Relaxed structures: Hg0.1875Cd0.0625Mg0.75S0.875Se0.125/ZnS0.375Se0.625 on ZnS0.125Se0.875(001)

Each layer is strained to the substrate's lattice, and an alloy is one quasirandom cell.

Bulk Hg0.1875Cd0.0625Mg0.75S0.875Se0.125, strained in its (001) plane (1 Cd, 3 Hg, 12 Mg, 14 S and 2 Se atoms), relaxed in r2SCAN+rVV10:
32
Lattice="7.938 0 0 0 7.938 0 0 0 11.8337" pbc="T T T"
Mg 3.971 0 0.761
Hg 7.914 0.016 0.82
Mg 7.935 3.912 0.821
Mg 3.972 3.971 0.763
S 1.996 3.947 2.214
S 5.943 3.962 2.224
S 2.067 7.927 2.301
S 5.849 7.937 2.316
Mg 1.985 1.988 3.689
Mg 5.952 1.997 3.683
Mg 1.984 5.91 3.681
Mg 5.95 5.929 3.673
S 3.975 2.065 5.09
S 7.931 2.053 5.104
S 3.978 5.878 5.089
S 7.926 5.877 5.09
Hg 3.974 0.008 6.578
Mg 4.052 3.968 6.583
Mg 7.88 3.97 6.618
Hg 7.922 7.926 6.618
Se 2.014 4.049 8.064
S 5.945 3.955 8.11
S 5.932 0.016 8.231
S 1.996 7.922 8.189
Mg 5.926 2.015 9.62
Mg 5.872 5.926 9.564
Cd 1.996 2.006 9.693
Mg 2.094 6.011 9.66
S 7.854 2.052 11.112
Se 7.931 5.871 11.051
S 4.005 5.957 11.149
S 4.042 1.987 11.182

A superlattice of the two layers (1 Cd, 4 Hg, 19 Mg, 33 S, 15 Se and 24 Zn atoms), relaxed in r2SCAN:
96
Lattice="7.938 0 0 0 7.938 0 0 0 34.112" pbc="T T T"
Mg 3.941 0.003 0.72
Mg 3.95 3.965 0.72
Hg 0.026 0.021 0.783
Mg 0.018 3.895 0.791
S 5.855 0.006 2.244
S 1.999 3.956 2.207
S 5.939 3.955 2.16
S 2.085 0.003 2.312
Mg 5.946 1.998 3.637
Mg 5.949 5.933 3.614
Mg 1.992 2.007 3.69
Mg 1.991 5.921 3.675
S 7.918 2.048 5.079
S 3.99 2.062 5.085
S 3.995 5.869 5.072
S 7.914 5.877 5.061
Mg 4.048 3.965 6.588
Mg 7.86 3.969 6.591
Hg 3.982 7.936 6.581
Hg 7.918 7.921 6.615
Se 1.995 4.035 8.057
S 5.944 3.953 8.114
S 1.996 7.916 8.198
S 5.938 0.013 8.25
Mg 5.937 2.021 9.64
Mg 5.874 5.917 9.581
Cd 1.999 2.004 9.72
Mg 2.07 5.994 9.664
Se 7.92 5.856 11.086
S 4.056 1.999 11.209
S 7.853 2.064 11.151
S 3.996 5.952 11.156
Mg 3.993 3.985 12.637
Mg 4.002 7.933 12.609
Hg 7.897 0.011 12.686
Mg 7.918 3.914 12.719
S 2.081 0 14.123
S 2.004 3.964 14.075
S 5.937 3.972 14.144
S 5.846 7.935 14.214
Mg 1.995 1.993 15.518
Mg 1.994 5.94 15.519
Mg 5.941 2.001 15.599
Mg 5.943 5.936 15.61
S 0.034 1.986 16.973
S 3.932 1.993 16.988
S 0.036 5.95 16.979
S 3.93 5.943 17.003
Zn 0.075 0 18.276
Zn 3.893 0.012 18.27
Zn 0.075 3.967 18.279
Zn 3.892 3.957 18.284
S 1.989 0.008 19.647
Se 5.948 0.009 19.619
Se 5.95 3.956 19.624
S 1.986 3.957 19.654
Zn 2.032 5.951 20.931
Zn 1.986 1.982 20.972
Zn 5.894 5.952 21.017
Zn 5.952 1.982 21.06
S 0.019 1.983 22.311
S 3.949 1.982 22.309
Se 0.015 5.953 22.341
S 3.945 5.952 22.317
Zn 3.962 0.003 23.608
Zn 3.962 3.962 23.609
Zn 0.004 0.075 23.679
Zn 0.004 3.891 23.68
Se 2.005 0.021 25.075
Se 5.932 0.022 25.08
Se 2.005 3.946 25.078
Se 5.931 3.945 25.083
Zn 2.052 1.982 26.533
Zn 1.985 5.954 26.467
Zn 5.954 5.954 26.491
Zn 5.883 1.982 26.562
Se 0.016 1.981 27.912
S 3.949 1.98 27.909
Se 0.017 5.955 27.918
Se 3.953 5.959 27.91
Zn 3.907 0.069 29.282
Zn 3.906 3.901 29.26
Zn 0.068 3.963 29.348
Zn 0.068 0.004 29.356
S 2.013 0.023 30.68
Se 5.931 0.024 30.678
S 2.02 3.949 30.661
Se 5.924 3.947 30.659
Zn 2.076 5.95 31.937
Zn 2.005 1.992 32.011
Zn 5.935 1.992 32.128
Zn 5.856 5.95 32.051
S 0.031 2.045 33.321
Se 0.028 5.872 33.303
S 3.937 1.984 33.392
S 3.933 5.954 33.39
